Relaxed structures: F-43m AlAs(110) on P42/mnm SnO2(110)

3 cells of AlAs(110) on 3 of SnO2(110), with [1-1-2] along [1-10]; the film is strained by −2.1% and −3.2% in the plane and +1.8% along its normal. The learned potential PET-MAD placed the film on the substrate, for up to three pairs of terminations. DFT then relaxed up to 6 Å on each side of the interface, with the rest of the substrate held and the rest of the film rigid, and the same atoms of each slab alone.

The interface (27 Al, 27 As, 72 O and 36 Sn atoms), relaxed in r2SCAN+rVV10:
162
Lattice="0 6.7203 0 -9.6145 0 0 0 0 51.2" pbc="T T F"
O -6.411 0 6.887
O -3.206 0 6.887
O -0.001 0 6.887
O -8.012 2.111 8.06
O -4.807 2.111 8.06
O -1.602 2.111 8.06
O -8.013 4.6 8.058
O -4.808 4.6 8.058
O -1.603 4.6 8.058
Sn -8.012 6.716 8.053
Sn -4.808 6.716 8.053
Sn -1.603 6.716 8.053
Sn -6.411 3.356 8.323
Sn -3.206 3.356 8.323
Sn -0.001 3.356 8.323
O -9.613 6.716 9.5
O -6.408 6.716 9.5
O -3.203 6.716 9.5
O -6.41 3.359 10.316
O -3.205 3.359 10.316
O -0.001 3.359 10.316
Sn -6.41 6.718 11.547
Sn -3.205 6.718 11.547
Sn 0 6.718 11.547
O -8.012 1.313 11.594
O -4.807 1.313 11.594
O -1.602 1.313 11.594
Sn -8.012 3.358 11.636
Sn -4.808 3.358 11.636
Sn -1.603 3.358 11.636
O -8.012 5.403 11.595
O -4.807 5.403 11.595
O -1.603 5.403 11.595
O -6.41 3.36 12.893
O -3.205 3.36 12.893
O 0 3.36 12.893
O -6.41 0 13.641
O -3.205 0 13.641
O 0 0 13.641
Sn -8.012 0 14.947
Sn -4.807 0 14.947
Sn -1.602 0 14.947
O -8.012 2.054 14.947
O -4.807 2.054 14.947
O -1.602 2.054 14.947
Sn -6.41 3.36 14.947
Sn -3.205 3.36 14.947
Sn 0 3.36 14.947
O -8.012 4.666 14.947
O -4.807 4.666 14.947
O -1.602 4.666 14.947
O -6.41 0 16.253
O -3.205 0 16.253
O 0 0 16.253
O -6.41 3.36 17.001
O -3.205 3.36 17.001
O 0 3.36 17.001
Sn -6.41 0 18.307
Sn -3.205 0 18.307
Sn 0 0 18.307
O -8.012 1.306 18.307
O -4.807 1.306 18.307
O -1.602 1.306 18.307
Sn -8.012 3.36 18.307
Sn -4.807 3.36 18.307
Sn -1.602 3.36 18.307
O -8.012 5.414 18.307
O -4.807 5.414 18.307
O -1.602 5.414 18.307
O -6.41 3.36 19.613
O -3.205 3.36 19.613
O 0 3.36 19.613
O -6.41 0 20.361
O -3.205 0 20.361
O 0 0 20.361
Sn -6.418 3.357 21.65
Sn -3.199 3.359 21.63
O -1.605 4.668 21.642
Sn -8.003 0 21.689
Sn -4.812 0.003 21.698
Sn -1.601 0.004 21.655
O -8.025 2.058 21.678
O -4.81 2.061 21.666
O -1.591 2.059 21.654
Sn -0.003 3.372 21.652
O -8.01 4.665 21.653
O -4.812 4.662 21.693
O -6.409 0.019 23.022
O -3.186 0.014 22.974
O -0.007 6.684 22.966
O -6.452 3.349 23.705
O -3.17 3.362 23.658
O -0.03 3.418 23.716
O -4.749 1.403 24.946
Sn -4.803 3.432 24.864
Sn -3.186 0.08 25.04
O -8.082 1.315 24.95
O -1.555 1.324 24.954
Sn -8.066 3.323 25.013
Sn -1.617 3.381 24.979
O -8.015 5.327 24.951
O -4.745 5.462 24.969
Sn -9.596 6.637 25.012
Sn -6.38 0.065 25.139
O -1.63 5.426 25.052
O -3.24 3.65 26.231
O -6.397 3.257 26.31
O -0.101 3.117 26.428
Al -6.818 6.325 27.747
As -9.23 6.401 27.72
As -2.818 1.119 27.781
Al -0.465 1.946 27.759
Al -3.602 3.387 27.925
As -5.985 4.013 27.963
Al -0.441 5.169 29.719
As -2.838 4.765 29.814
Al -3.619 0.326 29.874
As -6.031 0.491 29.864
Al -6.899 2.741 29.873
As -9.296 2.879 29.851
Al -0.444 1.686 31.848
As -9.289 6.125 31.844
As -2.85 1.516 31.865
As -6.048 3.848 31.872
Al -3.622 3.793 31.89
Al -6.875 6.116 31.867
As -6.063 0.471 33.903
Al -3.647 0.507 33.903
As -9.268 2.711 33.903
Al -6.851 2.747 33.903
As -2.858 4.951 33.903
Al -0.442 4.987 33.903
As -2.858 1.591 35.942
Al -0.442 1.627 35.943
As -6.063 3.831 35.942
Al -3.647 3.867 35.943
As -9.268 6.071 35.942
Al -6.851 6.107 35.943
As -6.063 0.471 37.981
Al -3.647 0.507 37.982
As -9.268 2.711 37.981
Al -6.851 2.747 37.982
As -2.858 4.951 37.981
Al -0.442 4.987 37.982
As -2.877 1.566 40.042
Al -0.454 1.611 39.991
As -6.082 3.806 40.042
Al -3.659 3.851 39.991
As -9.287 6.046 40.042
Al -6.863 6.091 39.991
As -6.06 0.469 42.018
As -9.265 2.709 42.018
As -2.855 4.949 42.018
Al -3.634 0.516 42.159
Al -6.838 2.756 42.159
Al -0.429 4.996 42.159
Al -0.702 1.261 43.63
Al -3.907 3.502 43.63
Al -7.112 5.742 43.63
As -2.975 1.425 44.339
As -6.18 3.665 44.339
As -9.385 5.905 44.339

The strained slab of F-43m AlAs(110) alone (27 Al and 27 As atoms), relaxed in r2SCAN+rVV10:
54
Lattice="0 6.7203 0 -9.6145 0 0 0 0 30.24" pbc="T T F"
As -2.956 1.466 6.714
As -6.161 3.706 6.714
As -9.366 5.945 6.714
Al -0.675 1.312 7.412
Al -3.88 3.552 7.413
Al -7.085 5.792 7.413
Al -3.619 0.557 8.902
Al -6.823 2.797 8.902
Al -0.414 5.037 8.902
As -6.043 0.51 9.034
As -9.248 2.75 9.034
As -2.839 4.99 9.034
As -2.861 1.602 11.013
As -6.066 3.842 11.013
As -9.271 6.082 11.013
Al -0.437 1.649 11.067
Al -3.642 3.889 11.067
Al -6.846 6.129 11.067
As -6.048 0.507 13.08
Al -3.631 0.542 13.08
As -9.252 2.747 13.08
Al -6.836 2.782 13.08
As -2.843 4.987 13.08
Al -0.426 5.022 13.08
As -2.843 1.627 15.119
Al -0.426 1.662 15.12
As -6.048 3.867 15.119
Al -3.631 3.902 15.12
As -9.252 6.107 15.119
Al -6.836 6.142 15.12
As -6.048 0.507 17.158
Al -3.631 0.542 17.159
As -9.252 2.747 17.158
Al -6.836 2.782 17.159
As -2.843 4.987 17.158
Al -0.426 5.022 17.159
As -2.862 1.602 19.219
Al -0.439 1.646 19.168
As -6.066 3.842 19.219
Al -3.643 3.886 19.168
As -9.271 6.082 19.219
Al -6.848 6.127 19.168
As -6.045 0.505 21.195
As -9.249 2.745 21.195
As -2.84 4.985 21.195
Al -3.618 0.552 21.336
Al -6.823 2.792 21.336
Al -0.413 5.032 21.336
Al -0.687 1.297 22.807
Al -3.892 3.537 22.807
Al -7.096 5.777 22.807
As -2.96 1.46 23.516
As -6.165 3.7 23.516
As -9.369 5.941 23.516
